Relaxed surfaces of CaZn11 (I41/amd)

Miller indices refer to the conventional cell with roughly a = 10.6 Å, c = 6.8 Å. A slab's termination, or an adsorbate's site, needn't be the most stable one. Unless it was free, the lattice is the bulk crystal's, which may come from another functional.

A (411) slab (10 Ca and 110 Zn atoms), relaxed in r2SCAN with the first 44 atoms held:
120
Lattice="12.4806 0 0 1.0166 12.4939 0 0 0 26.7358" pbc="T T F"
Ca 9.814 0.643 11.423
Zn 9.095 3.804 11.367
Zn 11.261 5.756 11.437
Zn 12.562 7.989 11.423
Zn 6.483 10.08 11.429
Zn 6.24 0 11.721
Zn 7.014 2.414 12.012
Zn 0.936 4.505 12.018
Zn 2.236 6.737 12.004
Ca 3.683 11.851 12.019
Zn 4.402 8.69 12.074
Zn 0.26 1.686 12.349
Zn 5.021 6.146 12.278
Zn 10.129 7.962 12.411
Zn 9.016 10.566 12.615
Zn 4.934 3.676 12.913
Zn 11.175 3.676 12.913
Zn 7.176 4.894 12.858
Zn 11.683 9.923 12.913
Zn 2.693 2.458 12.967
Zn 1.869 9.28 13.211
Zn 13.237 11.884 13.414
Zn 4.848 1.206 13.547
Zn 9.609 5.666 13.476
Zn 7.632 0.615 13.821
Zn 8.933 2.848 13.807
Zn 2.855 4.938 13.813
Ca 7.202 7.995 13.807
Zn 6.483 11.156 13.751
Zn 3.628 7.352 14.105
Zn 11.088 1.596 14.388
Ca 12.535 6.71 14.403
Zn 4.402 9.766 14.396
Zn 10.804 11.857 14.402
Zn 0.774 3.548 14.458
Zn 1.392 1.005 14.662
Zn 10.129 9.039 14.733
Zn 6.501 2.821 14.795
Zn 5.388 5.424 14.999
Zn 4.564 12.247 15.242
Zn 8.055 4.781 15.297
Zn 2.322 11.028 15.297
Zn 8.563 11.028 15.297
Zn 12.562 9.81 15.351
Zn 11.189 3.751 7.782
Zn 3.846 5.737 7.821
Zn 7.547 12.082 7.879
Zn 11.13 1.317 8.109
Zn 0.875 2.588 8.088
Zn 5.635 7.51 8.128
Zn 2.713 8.185 8.135
Zn 8.987 0.169 8.315
Zn 4.988 1.613 8.256
Zn 3.264 3.393 8.412
Zn 8.09 7.151 8.603
Zn 6.996 9.628 8.631
Zn 12.215 11.393 8.669
Zn 2.68 0.73 8.881
Zn 9.147 2.757 8.946
Zn 12.854 8.948 8.853
Zn 2.376 10.879 8.943
Zn 9.771 5.236 9.114
Ca 0.907 5.744 9.054
Zn 4.569 9.551 9.432
Ca 6.315 4.505 9.538
Zn 10.684 7.549 9.518
Zn 7.114 1.437 9.634
Zn 5.68 11.831 9.567
Zn 0.331 0.593 9.893
Zn 8.688 11.234 9.964
Zn 3.987 6.881 10.077
Zn 11.613 3.192 10.394
Zn 10.865 9.977 10.364
Zn 1.831 2.584 10.52
Zn 8.593 8.814 10.588
Zn 2.347 8.908 10.648
Zn 6.367 7.599 10.695
Zn 4.48 1.954 10.85
Zn 3.372 4.523 10.927
Zn 13.22 10.846 11.078
Zn 8.526 6.312 11.156
Zn 10.768 4.172 15.532
Zn 9.581 6.761 15.818
Zn 5.949 0.52 15.872
Zn 2.253 8.573 15.904
Ca 3.571 2.842 16.039
Zn 2.857 5.988 16.192
Zn 6.268 10.285 16.246
Zn 12.713 12.291 16.23
Zn 4.971 7.963 16.253
Zn 12.469 2.184 16.433
Zn 7.096 6.678 16.721
Zn 8.418 8.95 16.714
Ca 8.919 1.571 16.768
Zn 10.625 10.827 16.796
Zn 0.754 4.609 16.915
Zn 6.669 3.802 17.18
Zn 11.152 8.366 17.233
Zn 3.851 10.227 17.35
Zn 1.739 0.243 17.522
Zn 0.919 7.115 17.639
Zn 11.222 5.921 17.688
Zn 9.063 4.659 17.793
Zn 5.362 12.162 17.85
Zn 4.877 5.988 17.961
Zn 8.087 11.617 18.015
Zn 5.993 1.541 18.262
Zn 11.178 3.416 18.295
Zn 3.205 7.894 18.26
Zn 2.802 4.634 18.484
Ca 0.898 10.182 18.463
Zn 11.636 0.916 18.623
Zn 1.188 2.621 18.623
Zn 9.024 7.19 18.587
Zn 3.518 1.829 18.961
Ca 6.311 8.843 18.992
Zn 9.549 9.676 18.968
Zn 7.08 5.568 19.13
Zn 10.736 11.865 19.116
Zn 5.146 3.795 19.165

A (112) slab (8 Ca and 88 Zn atoms), relaxed in r2SCAN with the first 36 atoms held:
96
Lattice="8.1585 0 0 0 14.8648 0 0 0 26.6159" pbc="T T F"
Zn 7.436 4.949 10.967
Zn 3.357 9.916 10.967
Zn 3.056 1.232 11.632
Zn 7.135 13.632 11.632
Zn 0.926 3.139 11.713
Zn 5.006 11.726 11.713
Zn 6.146 6.855 12.229
Zn 2.066 8.01 12.229
Zn 3.385 3.716 12.304
Zn 7.465 11.149 12.304
Zn 0.625 0.577 12.378
Zn 4.705 14.287 12.378
Zn 5.845 4.293 12.894
Zn 1.765 10.571 12.894
Zn 3.715 6.2 12.975
Zn 7.794 8.665 12.975
Zn 7.493 2.484 13.64
Zn 3.414 12.381 13.64
Zn 2.692 0 13.836
Zn 6.771 0 13.836
Zn 4.731 1.858 13.836
Ca 0.652 5.574 13.836
Ca 4.731 9.29 13.836
Zn 0.652 13.007 13.836
Zn 1.969 2.484 14.032
Zn 6.049 12.381 14.032
Zn 5.748 6.2 14.697
Zn 1.668 8.665 14.697
Zn 3.618 4.293 14.778
Zn 7.697 10.571 14.778
Zn 0.679 0.577 15.294
Zn 4.758 14.287 15.294
Zn 6.077 3.716 15.369
Zn 3.317 6.855 15.443
Zn 7.396 8.01 15.443
Zn 1.998 11.149 15.369
Zn 2.195 2.288 7.538
Zn 6.274 12.577 7.538
Zn 5.62 0.181 7.73
Zn 1.541 14.684 7.73
Zn 4.805 2.618 7.823
Zn 0.726 12.247 7.823
Zn 7.602 1.843 7.887
Ca 3.424 5.517 7.866
Ca 7.504 9.348 7.866
Zn 3.523 13.021 7.887
Zn 6.461 4.377 8.45
Zn 2.381 10.488 8.45
Zn 0.283 6.166 8.576
Zn 4.363 8.699 8.576
Zn 3.557 0.615 9.12
Zn 0.714 3.743 9.081
Zn 6.044 6.872 9.148
Zn 1.965 7.992 9.148
Zn 4.794 11.122 9.081
Zn 7.636 14.249 9.12
Zn 3.13 3.131 9.838
Zn 7.209 11.733 9.838
Zn 1.071 1.227 9.922
Zn 5.15 13.638 9.922
Zn 4.863 4.906 10.546
Zn 0.783 9.959 10.546
Zn 4.031 7.368 10.741
Zn 8.11 7.497 10.741
Ca 6.139 1.855 10.772
Zn 1.973 5.547 10.788
Zn 6.052 9.317 10.788
Ca 2.06 13.01 10.772
Zn 6.41 1.264 15.986
Zn 0.338 3.067 16.02
Zn 4.417 11.798 16.02
Zn 2.331 13.6 15.986
Zn 1.975 4.902 16.553
Zn 6.054 9.963 16.553
Zn 1.27 7.389 16.87
Zn 5.349 7.476 16.87
Ca 3.286 1.909 16.96
Zn 7.397 5.485 17.004
Zn 3.318 9.38 17.004
Ca 7.365 12.955 16.96
Zn 4.727 4.938 17.237
Zn 0.647 9.927 17.237
Zn 0.062 1.188 17.978
Zn 6.34 3.081 17.961
Zn 2.261 11.784 17.961
Zn 4.141 13.677 17.978
Zn 5.778 0.546 18.381
Zn 3.341 7.016 18.43
Zn 7.42 7.848 18.43
Zn 1.699 14.318 18.381
Zn 0.656 3.577 18.574
Zn 4.735 11.288 18.574
Zn 2.956 4.574 18.947
Zn 7.035 10.291 18.947
Zn 0.963 6.062 19.039
Zn 5.042 8.803 19.039

A (301) slab (8 Ca and 88 Zn atoms), relaxed in r2SCAN with the first 37 atoms held:
96
Lattice="10.511 0 0 5.2555 11.3803 0 0 0 26.8713" pbc="T T F"
Zn 6.604 4.406 11.057
Zn 9.163 4.406 11.057
Zn 2.628 5.69 11.204
Zn 6.604 6.974 11.35
Zn 9.163 6.974 11.35
Ca 2.628 0.746 11.592
Zn 3.907 7.819 11.79
Zn 11.859 7.819 11.79
Zn 5.719 9.72 11.782
Zn 10.048 9.72 11.782
Zn 7.883 2.238 12.369
Zn 4.792 5.49 12.619
Zn 10.974 5.49 12.619
Zn 5.255 2.984 12.757
Zn 10.511 2.984 12.757
Zn 7.883 8.675 12.757
Zn 5.719 0.479 12.896
Zn 10.048 0.479 12.896
Zn 2.628 3.731 13.146
Zn 5.719 7.63 13.733
Zn 10.048 7.63 13.733
Zn 11.859 9.531 13.725
Zn 14.418 9.531 13.725
Ca 7.883 5.223 13.923
Zn 6.604 10.375 14.165
Zn 9.163 10.375 14.165
Zn 7.883 0.279 14.311
Zn 1.348 1.562 14.457
Zn 3.907 1.562 14.457
Ca 13.139 6.715 14.7
Zn 6.604 2.407 14.897
Zn 9.163 2.407 14.897
Zn 4.792 4.308 14.889
Zn 10.974 4.308 14.889
Zn 7.883 8.207 15.477
Zn 5.719 0.078 15.727
Zn 10.048 0.078 15.727
Zn 4.795 7.206 7.504
Zn 10.971 7.206 7.504
Zn 6.612 8.982 7.534
Zn 9.155 8.982 7.534
Ca 2.628 4.614 7.829
Zn 11.89 9.731 7.934
Zn 14.387 9.731 7.934
Zn 7.883 11.098 8.156
Zn 6.59 0.994 8.268
Zn 9.177 0.994 8.268
Ca 7.883 6.106 8.488
Zn 1.34 1.816 8.581
Zn 3.915 1.816 8.581
Zn 5.61 3.63 8.621
Zn 10.156 3.63 8.621
Zn 13.139 7.587 9.141
Zn 7.883 2.846 9.427
Zn 5.685 10.903 9.387
Zn 10.081 10.903 9.387
Zn 4.801 5.871 9.681
Zn 10.965 5.871 9.681
Zn 5.246 8.421 9.715
Zn 10.521 8.421 9.715
Zn 7.883 9.143 10.1
Zn 5.745 1.659 10.636
Zn 10.022 1.659 10.636
Zn 3.898 3.544 10.631
Zn 11.868 3.544 10.631
Ca 13.139 10.598 10.816
Zn 2.628 3.315 15.876
Zn 5.182 8.954 15.926
Zn 10.584 8.954 15.926
Zn 5.612 6.439 16.038
Zn 10.155 6.439 16.038
Zn 13.139 9.754 16.179
Zn 4.827 2.273 16.805
Zn 10.939 2.273 16.805
Zn 6.62 4.123 16.751
Zn 9.146 4.123 16.751
Ca 7.883 11.124 17.001
Zn 7.883 6.278 17.28
Zn 3.895 4.876 17.527
Zn 11.872 4.876 17.527
Zn 3.933 7.54 17.843
Zn 11.834 7.54 17.843
Ca 7.883 1.275 17.955
Zn 6.575 8.323 18.058
Zn 9.191 8.323 18.058
Zn 4.951 10.259 18.223
Zn 10.815 10.259 18.223
Zn 2.628 2.634 18.513
Zn 5.794 5.931 18.804
Zn 9.973 5.931 18.804
Zn 13.139 9.531 18.767
Zn 0.552 1.057 19.045
Zn 4.704 1.057 19.045
Zn 5.523 3.418 19.09
Zn 10.244 3.418 19.09
Zn 7.883 4.332 19.237
